Relaxed structures from a DFT study of Hf(MeCp)2Me(OMe) adsorbed on Ru(0001), with a quarter layer of O in hcp hollows (2×2)

They can include metastable forms and reference structures, such as a clean host or a free molecule. Learned potentials proposed many of the starting structures, and made any amorphous part.

A slab (C14H20HfO8Ru112), relaxed in r2SCAN+rVV10 with the first 56 atoms held:
155
Lattice="14.2712 0 0 -7.1356 12.3592 0 0 0 31" pbc="T T F"
Ru 4.077 0.589 5
Ru 11.213 0.589 5
Ru -0.51 1.471 5
Ru 6.626 1.471 5
Ru 2.039 2.354 5
Ru 9.174 2.354 5
Ru 4.587 3.237 5
Ru 11.723 3.237 5
Ru 0 4.12 5
Ru 7.136 4.12 5
Ru 2.548 5.003 5
Ru 9.684 5.003 5
Ru -2.039 5.885 5
Ru 5.097 5.885 5
Ru 0.51 6.768 5
Ru 7.645 6.768 5
Ru -4.077 7.651 5
Ru 3.058 7.651 5
Ru -1.529 8.534 5
Ru 5.607 8.534 5
Ru 1.019 9.416 5
Ru 8.155 9.416 5
Ru -3.568 10.299 5
Ru 3.568 10.299 5
Ru -1.019 11.182 5
Ru 6.116 11.182 5
Ru -5.606 12.065 5
Ru 1.529 12.065 5
Ru 5.606 0.294 7.126
Ru 12.742 0.294 7.126
Ru 1.019 1.177 7.126
Ru 8.155 1.177 7.126
Ru 3.568 2.06 7.126
Ru 10.703 2.06 7.126
Ru -1.019 2.943 7.126
Ru 6.116 2.943 7.126
Ru 1.529 3.825 7.126
Ru 8.665 3.825 7.126
Ru 4.077 4.708 7.126
Ru 11.213 4.708 7.126
Ru -0.51 5.591 7.126
Ru 6.626 5.591 7.126
Ru 2.039 6.474 7.126
Ru 9.174 6.474 7.126
Ru -2.549 7.357 7.126
Ru 4.587 7.357 7.126
Ru 0 8.239 7.126
Ru 7.136 8.239 7.126
Ru -4.587 9.122 7.126
Ru 2.548 9.122 7.126
Ru -2.039 10.005 7.126
Ru 5.097 10.005 7.126
Ru 0.51 10.888 7.126
Ru 7.645 10.888 7.126
Ru -4.077 11.771 7.126
Ru 3.058 11.771 7.126
Ru 4.081 0.588 9.22
Ru 9.171 2.345 9.224
Ru -0.002 4.119 9.217
Ru 5.096 5.886 9.218
Ru -4.078 7.648 9.216
Ru 1.021 9.416 9.242
Ru -1.003 11.209 9.249
Ru 6.117 11.179 9.217
Ru 11.227 0.605 9.274
Ru 6.628 1.444 9.266
Ru -0.541 1.474 9.277
Ru 2.051 2.376 9.267
Ru 4.561 3.243 9.268
Ru 11.729 3.204 9.275
Ru 7.154 4.137 9.273
Ru 2.552 4.987 9.279
Ru 9.654 5.004 9.275
Ru -2.022 5.903 9.273
Ru 7.656 6.736 9.272
Ru 0.49 6.761 9.268
Ru 3.073 7.66 9.263
Ru -1.525 8.51 9.268
Ru 5.582 8.535 9.269
Ru 8.175 9.436 9.277
Ru -3.591 10.3 9.28
Ru 3.58 10.274 9.255
Ru -5.601 12.034 9.269
Ru 1.501 12.062 9.26
Ru 1.014 1.176 11.266
Ru 6.113 2.924 11.268
Ru 11.21 4.701 11.27
Ru 2.044 6.483 11.343
Ru -0.029 8.174 11.337
Ru 7.137 8.235 11.269
Ru 2.613 9.108 11.339
Ru 5.048 9.944 11.346
Ru -2.02 10.023 11.3
Ru 3.038 11.753 11.261
Ru 5.69 0.276 11.436
Ru 12.708 0.373 11.373
Ru 8.115 1.117 11.358
Ru 10.793 2.035 11.376
Ru 3.523 2.162 11.351
Ru -1.088 2.868 11.372
Ru 1.607 3.798 11.357
Ru 8.63 3.908 11.369
Ru 4.036 4.634 11.35
Ru 6.726 5.571 11.368
Ru -0.553 5.672 11.359
Ru 9.118 6.403 11.371
Ru -2.466 7.336 11.351
Ru 4.57 7.451 11.354
Ru -4.616 9.203 11.369
Ru 7.736 10.865 11.372
Ru 0.509 10.951 11.424
Ru -4.16 11.709 11.357
O 3.977 0.638 12.497
O 9.166 2.351 12.506
O -0.017 4.124 12.503
O 5.106 5.902 12.491
O -4.07 7.644 12.504
O 6.113 11.172 12.503
O 1.074 9.215 12.807
C -1.133 11.197 13.132
H -1.862 10.336 13.277
O 2.167 6.571 13.582
H -0.198 10.898 13.62
H -1.605 8.129 13.674
H 4.339 9.375 13.699
H -1.564 12.006 13.732
H 3.386 4.928 13.921
H 1.645 4.654 14.182
C 2.461 5.373 14.296
H -0.6 5.732 14.303
H 2.49 11.195 14.389
C -1.066 7.889 14.578
Hf 1.415 8.226 14.554
C 3.72 9.348 14.584
H 4.903 6.759 14.653
C -0.543 6.624 14.913
C 2.763 10.318 14.963
H 2.601 5.593 15.358
C 4.783 7.239 15.626
C 3.788 8.349 15.582
C -0.768 8.785 15.633
H -1.049 9.827 15.686
H 5.758 7.642 15.91
C 0.061 6.714 16.196
C 2.214 9.917 16.197
H 0.681 4.671 16.436
H 4.514 6.481 16.363
C -0.091 8.05 16.632
C 2.836 8.692 16.571
H 1.458 10.445 16.756
C 0.586 5.583 17.022
H 1.557 5.806 17.471
H 2.655 8.135 17.479
H 0.251 8.438 17.579
H -0.106 5.378 17.843

A slab (C14H20HfO8Ru112), relaxed in rev-vdW-DF2 with the first 56 atoms held:
155
Lattice="14.3468 0 0 -7.1734 12.4247 0 0 0 31.1643" pbc="T T F"
Ru 4.099 0.592 5.027
Ru 11.272 0.592 5.027
Ru -0.513 1.479 5.027
Ru 6.661 1.479 5.027
Ru 2.05 2.366 5.027
Ru 9.223 2.366 5.027
Ru 4.611 3.254 5.027
Ru 11.785 3.254 5.027
Ru 0 4.142 5.027
Ru 7.174 4.142 5.027
Ru 2.562 5.029 5.027
Ru 9.735 5.029 5.027
Ru -2.05 5.916 5.027
Ru 5.124 5.916 5.027
Ru 0.513 6.804 5.027
Ru 7.686 6.804 5.027
Ru -4.099 7.692 5.027
Ru 3.074 7.692 5.027
Ru -1.537 8.579 5.027
Ru 5.637 8.579 5.027
Ru 1.024 9.466 5.027
Ru 8.198 9.466 5.027
Ru -3.587 10.354 5.027
Ru 3.587 10.354 5.027
Ru -1.024 11.241 5.027
Ru 6.148 11.241 5.027
Ru -5.636 12.129 5.027
Ru 1.537 12.129 5.027
Ru 5.636 0.296 7.164
Ru 12.809 0.296 7.164
Ru 1.024 1.183 7.164
Ru 8.198 1.183 7.164
Ru 3.587 2.071 7.164
Ru 10.76 2.071 7.164
Ru -1.024 2.959 7.164
Ru 6.148 2.959 7.164
Ru 1.537 3.845 7.164
Ru 8.711 3.845 7.164
Ru 4.099 4.733 7.164
Ru 11.272 4.733 7.164
Ru -0.513 5.621 7.164
Ru 6.661 5.621 7.164
Ru 2.05 6.508 7.164
Ru 9.223 6.508 7.164
Ru -2.562 7.396 7.164
Ru 4.611 7.396 7.164
Ru 0 8.283 7.164
Ru 7.174 8.283 7.164
Ru -4.611 9.17 7.164
Ru 2.561 9.17 7.164
Ru -2.05 10.058 7.164
Ru 5.124 10.058 7.164
Ru 0.513 10.946 7.164
Ru 7.686 10.946 7.164
Ru -4.099 11.833 7.164
Ru 3.074 11.833 7.164
Ru 4.101 0.589 9.267
Ru 11.291 0.612 9.319
Ru -0.541 1.482 9.321
Ru 6.667 1.456 9.334
Ru 2.062 2.379 9.314
Ru 9.223 2.362 9.267
Ru 4.584 3.246 9.313
Ru 11.793 3.225 9.32
Ru -0.004 4.139 9.265
Ru 7.196 4.15 9.312
Ru 2.566 5.008 9.312
Ru 9.713 5.032 9.315
Ru -2.032 5.938 9.32
Ru 5.121 5.922 9.285
Ru 0.485 6.81 9.323
Ru 7.695 6.782 9.314
Ru -4.098 7.692 9.263
Ru 3.104 7.703 9.343
Ru -1.529 8.552 9.32
Ru 5.602 8.568 9.346
Ru 1.03 9.466 9.273
Ru 8.214 9.485 9.321
Ru 3.598 10.32 9.318
Ru -3.614 10.359 9.321
Ru 6.143 11.235 9.272
Ru -1.008 11.262 9.325
Ru -5.628 12.101 9.319
Ru 1.506 12.136 9.324
Ru 1.018 1.179 11.33
Ru 11.275 4.731 11.329
Ru -2.051 10.059 11.333
Ru 3.071 11.838 11.327
Ru 5.72 0.272 11.433
Ru 12.78 0.382 11.432
Ru 8.147 1.115 11.431
Ru 3.538 2.14 11.415
Ru 10.855 2.053 11.432
Ru -1.082 2.893 11.43
Ru 6.141 2.971 11.371
Ru 1.615 3.821 11.407
Ru 8.704 3.929 11.415
Ru 4.026 4.645 11.385
Ru 6.776 5.593 11.385
Ru -0.552 5.703 11.418
Ru 9.178 6.439 11.409
Ru 2.041 6.504 11.354
Ru -2.471 7.378 11.432
Ru -0.067 8.225 11.421
Ru 7.177 8.283 11.358
Ru 2.636 9.176 11.414
Ru -4.631 9.257 11.415
Ru 5.061 10.017 11.412
Ru 7.777 10.939 11.421
Ru 0.478 11.035 11.433
Ru -4.16 11.764 11.429
Ru 4.565 7.505 11.635
O 4.091 0.595 12.57
O 9.228 2.372 12.568
O 0.005 4.146 12.57
O 5.19 5.735 12.64
O -4.105 7.69 12.568
O 1.01 9.464 12.578
O 6.157 11.242 12.578
H 6.721 8.464 13.337
H 5.171 3.267 13.412
H 2.188 6.883 13.398
H 6.916 3.898 13.498
H 2.714 3.823 13.939
O 4.496 7.606 13.862
H 8.446 8.61 13.946
C 6.006 3.616 14.064
H 8.326 5.75 14.095
H 0.77 5.995 14.102
C 7.395 8.534 14.249
H 3.064 9.097 14.162
H 4.758 9.63 14.32
C 1.687 6.543 14.353
C 4.066 8.79 14.514
H 6.272 2.789 14.741
H 7.094 9.482 14.716
C 3.006 4.375 14.833
Hf 5.184 5.721 14.857
C 7.715 6.064 14.941
H 1.416 7.479 14.86
C 2.617 5.699 15.148
C 7.172 7.356 15.126
H 4.011 8.629 15.603
C 3.792 3.863 15.9
H 4.202 2.859 15.96
C 7.363 5.258 16.061
H 7.662 4.226 16.22
C 6.428 7.333 16.343
C 3.228 6.032 16.392
H 5.918 8.184 16.788
C 3.907 4.876 16.873
C 6.6 6.056 16.94
H 3.097 6.968 16.931
H 4.393 4.774 17.837
H 6.234 5.759 17.916

A slab (C14H20HfO8Ru112), relaxed in vdW-DF2 with the first 56 atoms held:
155
Lattice="14.7878 0 0 -7.3939 12.8066 0 0 0 32.1222" pbc="T T F"
Ru 4.225 0.61 5.181
Ru 11.619 0.61 5.181
Ru -0.529 1.524 5.181
Ru 6.866 1.524 5.181
Ru 2.113 2.439 5.181
Ru 9.506 2.439 5.181
Ru 4.753 3.354 5.181
Ru 12.147 3.354 5.181
Ru 0 4.269 5.181
Ru 7.394 4.269 5.181
Ru 2.64 5.184 5.181
Ru 10.035 5.184 5.181
Ru -2.113 6.098 5.181
Ru 5.282 6.098 5.181
Ru 0.528 7.013 5.181
Ru 7.922 7.013 5.181
Ru -4.225 7.928 5.181
Ru 3.169 7.928 5.181
Ru -1.584 8.843 5.181
Ru 5.81 8.843 5.181
Ru 1.056 9.757 5.181
Ru 8.45 9.757 5.181
Ru -3.697 10.672 5.181
Ru 3.697 10.672 5.181
Ru -1.056 11.587 5.181
Ru 6.337 11.587 5.181
Ru -5.809 12.502 5.181
Ru 1.584 12.502 5.181
Ru 5.809 0.305 7.384
Ru 13.203 0.305 7.384
Ru 1.056 1.22 7.384
Ru 8.45 1.22 7.384
Ru 3.697 2.135 7.384
Ru 11.09 2.135 7.384
Ru -1.056 3.05 7.384
Ru 6.337 3.05 7.384
Ru 1.584 3.963 7.384
Ru 8.979 3.963 7.384
Ru 4.225 4.878 7.384
Ru 11.619 4.878 7.384
Ru -0.528 5.793 7.384
Ru 6.866 5.793 7.384
Ru 2.113 6.708 7.384
Ru 9.506 6.708 7.384
Ru -2.641 7.623 7.384
Ru 4.753 7.623 7.384
Ru 0 8.537 7.384
Ru 7.394 8.537 7.384
Ru -4.753 9.452 7.384
Ru 2.64 9.452 7.384
Ru -2.113 10.367 7.384
Ru 5.282 10.367 7.384
Ru 0.528 11.282 7.384
Ru 7.922 11.282 7.384
Ru -4.225 12.197 7.384
Ru 3.169 12.197 7.384
Ru 4.225 0.607 9.544
Ru 9.505 2.437 9.545
Ru -0.004 4.268 9.543
Ru -4.226 7.928 9.542
Ru 11.642 0.638 9.609
Ru -0.563 1.53 9.611
Ru 6.873 1.494 9.622
Ru 2.13 2.458 9.606
Ru 4.718 3.349 9.602
Ru 12.157 3.321 9.611
Ru 7.42 4.284 9.602
Ru 2.649 5.159 9.601
Ru 10.005 5.187 9.607
Ru -2.091 6.126 9.613
Ru 5.278 6.104 9.565
Ru 0.496 7.02 9.613
Ru 7.928 6.985 9.603
Ru 3.205 7.943 9.627
Ru -1.577 8.809 9.611
Ru 5.768 8.83 9.629
Ru 1.061 9.758 9.551
Ru 8.468 9.78 9.611
Ru 3.71 10.63 9.605
Ru -3.732 10.678 9.613
Ru -1.037 11.612 9.614
Ru 6.329 11.582 9.55
Ru -5.8 12.468 9.608
Ru 1.546 12.51 9.613
Ru 1.051 1.217 11.671
Ru 6.331 3.054 11.69
Ru 11.621 4.88 11.671
Ru 2.115 6.707 11.682
Ru 7.388 8.533 11.683
Ru -2.116 10.367 11.674
Ru 3.166 12.203 11.665
Ru 5.91 0.278 11.788
Ru 13.168 0.41 11.788
Ru 8.387 1.139 11.785
Ru 11.201 2.116 11.787
Ru 3.645 2.226 11.773
Ru -1.123 2.975 11.786
Ru 1.683 3.943 11.766
Ru 8.959 4.066 11.774
Ru 4.151 4.786 11.751
Ru 6.983 5.764 11.752
Ru -0.566 5.896 11.778
Ru 9.441 6.63 11.768
Ru -2.537 7.604 11.79
Ru -0.076 8.466 11.776
Ru 2.73 9.453 11.764
Ru -4.788 9.553 11.775
Ru 5.208 10.313 11.762
Ru 8.025 11.271 11.775
Ru 0.488 11.386 11.788
Ru -4.299 12.115 11.784
Ru 4.7 7.758 12.055
O 4.216 0.617 12.907
O 9.509 2.449 12.906
O 0.01 4.279 12.911
O -4.24 7.927 12.911
O 1.048 9.754 12.918
O 6.342 11.586 12.916
O 5.352 5.902 13.053
H 7.213 8.819 13.925
H 5.435 3.388 14.004
H 1.999 7.059 14.019
H 7.125 4.016 14.141
O 4.649 7.856 14.324
H 2.675 4.147 14.481
C 6.193 3.816 14.678
H 8.573 6.141 14.675
H 3.21 9.344 14.666
H 4.894 9.891 14.779
H 8.691 9.107 14.854
H 0.714 6.395 15.029
C 7.62 8.917 14.95
C 4.214 9.06 14.994
C 1.7 6.866 15.065
H 6.41 3.065 15.443
C 3.027 4.651 15.368
Hf 5.338 5.951 15.36
H 7.143 9.797 15.383
C 7.937 6.398 15.508
H 1.603 7.839 15.548
C 2.684 5.973 15.762
C 7.369 7.676 15.752
H 4.191 8.898 16.076
H 4.207 3.055 16.39
C 3.832 4.065 16.387
C 7.598 5.536 16.595
H 7.921 4.515 16.715
C 3.355 6.234 16.993
C 6.61 7.58 16.957
C 4.027 5.035 17.396
H 6.086 8.394 17.435
C 6.797 6.273 17.497
H 3.271 7.141 17.573
H 4.548 4.878 18.324
H 6.424 5.925 18.444

A slab (C14H20HfO8Ru112), relaxed in rev-vdW-DF2 with the first 56 atoms held:
155
Lattice="14.3468 0 0 -7.1734 12.4247 0 0 0 31.1643" pbc="T T F"
Ru 4.099 0.592 5.027
Ru 11.272 0.592 5.027
Ru -0.513 1.479 5.027
Ru 6.661 1.479 5.027
Ru 2.05 2.366 5.027
Ru 9.223 2.366 5.027
Ru 4.611 3.254 5.027
Ru 11.785 3.254 5.027
Ru 0 4.142 5.027
Ru 7.174 4.142 5.027
Ru 2.562 5.029 5.027
Ru 9.735 5.029 5.027
Ru -2.05 5.916 5.027
Ru 5.124 5.916 5.027
Ru 0.513 6.804 5.027
Ru 7.686 6.804 5.027
Ru -4.099 7.692 5.027
Ru 3.074 7.692 5.027
Ru -1.537 8.579 5.027
Ru 5.637 8.579 5.027
Ru 1.024 9.466 5.027
Ru 8.198 9.466 5.027
Ru -3.587 10.354 5.027
Ru 3.587 10.354 5.027
Ru -1.024 11.241 5.027
Ru 6.148 11.241 5.027
Ru -5.636 12.129 5.027
Ru 1.537 12.129 5.027
Ru 5.636 0.296 7.164
Ru 12.809 0.296 7.164
Ru 1.024 1.183 7.164
Ru 8.198 1.183 7.164
Ru 3.587 2.071 7.164
Ru 10.76 2.071 7.164
Ru -1.024 2.959 7.164
Ru 6.148 2.959 7.164
Ru 1.537 3.845 7.164
Ru 8.711 3.845 7.164
Ru 4.099 4.733 7.164
Ru 11.272 4.733 7.164
Ru -0.513 5.621 7.164
Ru 6.661 5.621 7.164
Ru 2.05 6.508 7.164
Ru 9.223 6.508 7.164
Ru -2.562 7.396 7.164
Ru 4.611 7.396 7.164
Ru 0 8.283 7.164
Ru 7.174 8.283 7.164
Ru -4.611 9.17 7.164
Ru 2.561 9.17 7.164
Ru -2.05 10.058 7.164
Ru 5.124 10.058 7.164
Ru 0.513 10.946 7.164
Ru 7.686 10.946 7.164
Ru -4.099 11.833 7.164
Ru 3.074 11.833 7.164
Ru 4.099 0.589 9.27
Ru 11.289 0.611 9.321
Ru -0.54 1.483 9.324
Ru 6.669 1.453 9.327
Ru 2.066 2.387 9.323
Ru 9.222 2.363 9.268
Ru 11.794 3.227 9.322
Ru 4.583 3.26 9.325
Ru 0.002 4.141 9.266
Ru 7.188 4.158 9.322
Ru 2.57 5.005 9.325
Ru 9.704 5.032 9.322
Ru -2.036 5.932 9.323
Ru 5.123 5.915 9.27
Ru 0.483 6.805 9.313
Ru 7.692 6.774 9.322
Ru -4.101 7.688 9.268
Ru 3.093 7.71 9.314
Ru -1.533 8.56 9.309
Ru 5.609 8.582 9.323
Ru 1.028 9.464 9.281
Ru 8.212 9.484 9.325
Ru 3.595 10.327 9.319
Ru -3.601 10.356 9.323
Ru 6.146 11.239 9.267
Ru -1.01 11.252 9.314
Ru -5.63 12.105 9.325
Ru 1.512 12.131 9.321
Ru 1.023 1.185 11.336
Ru 6.146 2.956 11.337
Ru 11.267 4.732 11.334
Ru 2.042 6.52 11.335
Ru 7.17 8.278 11.334
Ru 3.072 11.829 11.347
Ru 5.735 0.279 11.427
Ru 12.789 0.382 11.423
Ru 8.134 1.115 11.421
Ru 10.851 2.062 11.419
Ru 3.556 2.163 11.429
Ru -1.085 2.892 11.428
Ru 1.625 3.828 11.429
Ru 8.677 3.924 11.429
Ru 4.045 4.67 11.431
Ru 6.75 5.603 11.432
Ru -0.552 5.7 11.415
Ru 9.162 6.434 11.426
Ru -2.468 7.37 11.421
Ru 4.584 7.479 11.425
Ru -0.029 8.241 11.408
Ru 2.632 9.15 11.431
Ru -4.653 9.248 11.421
Ru 5.071 9.989 11.417
Ru -2.051 10.054 11.382
Ru 7.778 10.926 11.429
Ru 0.504 10.983 11.427
Ru -4.164 11.775 11.421
O 4.107 0.601 12.554
O 9.217 2.353 12.566
O -0.008 4.15 12.562
O 5.123 5.928 12.575
O -4.096 7.673 12.553
O 6.144 11.238 12.566
O 1.056 9.414 12.831
H 3.41 11.673 13.443
C -2.181 10.057 13.515
H 1.51 6.096 13.565
H -2.975 9.382 13.867
H -1.216 9.703 13.904
H -2.374 11.074 13.889
H 10.113 0.848 14.132
H 0.313 11.924 14.098
H -0.86 7.274 14.16
H 5.552 8.579 14.253
C 3.235 12.251 14.398
C 1.264 6.622 14.495
O 3.559 8.942 14.619
H 4.057 6.253 14.807
C 0 7.2 14.825
Hf 1.648 9.114 14.87
H 4.222 12.279 14.88
C 4.904 9.108 14.976
H 5.195 10.173 14.972
C 0.812 11.505 14.974
C 2.206 11.578 15.239
C 2.108 6.675 15.63
C 3.479 6.092 15.729
H 3.41 5.004 15.886
H 5.096 8.688 15.979
C 0.183 10.796 16.028
H -0.881 10.597 16.113
C 0.071 7.641 16.161
C 2.433 10.9 16.47
H 4.038 6.516 16.575
C 1.384 7.35 16.647
H -0.73 8.12 16.717
H 3.404 10.768 16.945
C 1.191 10.431 16.962
H 1.757 7.549 17.651
H 1.035 9.897 17.895

A slab (C14H20HfO8Ru112), relaxed in vdW-DF2 with the first 56 atoms held:
155
Lattice="14.7878 0 0 -7.3939 12.8066 0 0 0 32.1222" pbc="T T F"
Ru 4.225 0.61 5.181
Ru 11.619 0.61 5.181
Ru -0.529 1.524 5.181
Ru 6.866 1.524 5.181
Ru 2.113 2.439 5.181
Ru 9.506 2.439 5.181
Ru 4.753 3.354 5.181
Ru 12.147 3.354 5.181
Ru 0 4.269 5.181
Ru 7.394 4.269 5.181
Ru 2.64 5.184 5.181
Ru 10.035 5.184 5.181
Ru -2.113 6.098 5.181
Ru 5.282 6.098 5.181
Ru 0.528 7.013 5.181
Ru 7.922 7.013 5.181
Ru -4.225 7.928 5.181
Ru 3.169 7.928 5.181
Ru -1.584 8.843 5.181
Ru 5.81 8.843 5.181
Ru 1.056 9.757 5.181
Ru 8.45 9.757 5.181
Ru -3.697 10.672 5.181
Ru 3.697 10.672 5.181
Ru -1.056 11.587 5.181
Ru 6.337 11.587 5.181
Ru -5.809 12.502 5.181
Ru 1.584 12.502 5.181
Ru 5.809 0.305 7.384
Ru 13.203 0.305 7.384
Ru 1.056 1.22 7.384
Ru 8.45 1.22 7.384
Ru 3.697 2.135 7.384
Ru 11.09 2.135 7.384
Ru -1.056 3.05 7.384
Ru 6.337 3.05 7.384
Ru 1.584 3.963 7.384
Ru 8.979 3.963 7.384
Ru 4.225 4.878 7.384
Ru 11.619 4.878 7.384
Ru -0.528 5.793 7.384
Ru 6.866 5.793 7.384
Ru 2.113 6.708 7.384
Ru 9.506 6.708 7.384
Ru -2.641 7.623 7.384
Ru 4.753 7.623 7.384
Ru 0 8.537 7.384
Ru 7.394 8.537 7.384
Ru -4.753 9.452 7.384
Ru 2.64 9.452 7.384
Ru -2.113 10.367 7.384
Ru 5.282 10.367 7.384
Ru 0.528 11.282 7.384
Ru 7.922 11.282 7.384
Ru -4.225 12.197 7.384
Ru 3.169 12.197 7.384
Ru 4.224 0.608 9.546
Ru 9.504 2.437 9.544
Ru 0 4.268 9.543
Ru 5.28 6.098 9.547
Ru -4.227 7.925 9.544
Ru 6.334 11.586 9.543
Ru 11.638 0.634 9.609
Ru -0.562 1.53 9.614
Ru 6.874 1.494 9.617
Ru 2.132 2.465 9.614
Ru 12.158 3.322 9.612
Ru 4.719 3.362 9.615
Ru 7.412 4.29 9.613
Ru 2.65 5.155 9.611
Ru 9.998 5.188 9.612
Ru -2.095 6.119 9.615
Ru 0.493 7.018 9.6
Ru 7.928 6.977 9.612
Ru 3.191 7.952 9.6
Ru -1.578 8.824 9.602
Ru 5.776 8.847 9.612
Ru 1.059 9.756 9.567
Ru 8.465 9.78 9.613
Ru 3.706 10.64 9.602
Ru -3.712 10.675 9.615
Ru -1.041 11.598 9.604
Ru -5.804 12.474 9.614
Ru 1.553 12.505 9.606
Ru 1.053 1.223 11.676
Ru 6.335 3.048 11.678
Ru 11.614 4.877 11.676
Ru 2.108 6.723 11.663
Ru 7.388 8.533 11.674
Ru -2.117 10.363 11.74
Ru 3.164 12.188 11.67
Ru 5.926 0.285 11.78
Ru 13.172 0.406 11.78
Ru 8.38 1.136 11.776
Ru 11.195 2.119 11.777
Ru 3.659 2.245 11.784
Ru -1.129 2.971 11.785
Ru 1.687 3.947 11.784
Ru 8.938 4.058 11.786
Ru 4.158 4.807 11.786
Ru 6.968 5.772 11.789
Ru -0.568 5.894 11.772
Ru 9.431 6.62 11.781
Ru -2.528 7.596 11.778
Ru 4.715 7.726 11.783
Ru -0.033 8.487 11.768
Ru 2.727 9.434 11.792
Ru -4.806 9.545 11.77
Ru 5.211 10.289 11.772
Ru 0.52 11.339 11.787
Ru 8.026 11.261 11.782
Ru -4.306 12.13 11.771
O 4.235 0.621 12.89
O 9.499 2.422 12.909
O -0.009 4.285 12.904
O 5.276 6.117 12.92
O -4.222 7.909 12.889
O 6.33 11.582 12.908
O 1.101 9.724 13.246
C -2.269 10.363 13.929
H 1.57 6.441 14.135
H 3.447 12.416 14.121
H -3.081 9.714 14.261
H -1.326 9.985 14.318
H -2.438 11.38 14.288
H 0.386 12.45 14.554
H -0.836 7.519 14.74
H 10.446 1.069 15.02
C 10.676 0.008 15.136
C 1.313 6.951 15.054
H 5.537 8.773 15.14
O 3.581 9.456 15.089
H 5.355 10.539 15.052
H 4.088 6.564 15.317
Hf 1.641 9.546 15.34
C 0.032 7.501 15.383
C 0.807 12.007 15.444
C 4.944 9.624 15.487
H 4.229 12.716 15.669
C 2.171 12.089 15.846
C 2.17 7.071 16.177
C 3.574 6.535 16.28
H -0.98 11.083 16.421
C 0.08 11.277 16.432
H 3.551 5.491 16.61
H 5.016 9.682 16.579
C 0.102 7.985 16.707
H 4.166 7.097 17.006
C 2.284 11.386 17.083
C 1.435 7.755 17.188
H -0.704 8.447 17.256
C 0.998 10.908 17.453
H 3.196 11.259 17.648
H 1.804 7.994 18.175
H 0.76 10.366 18.354
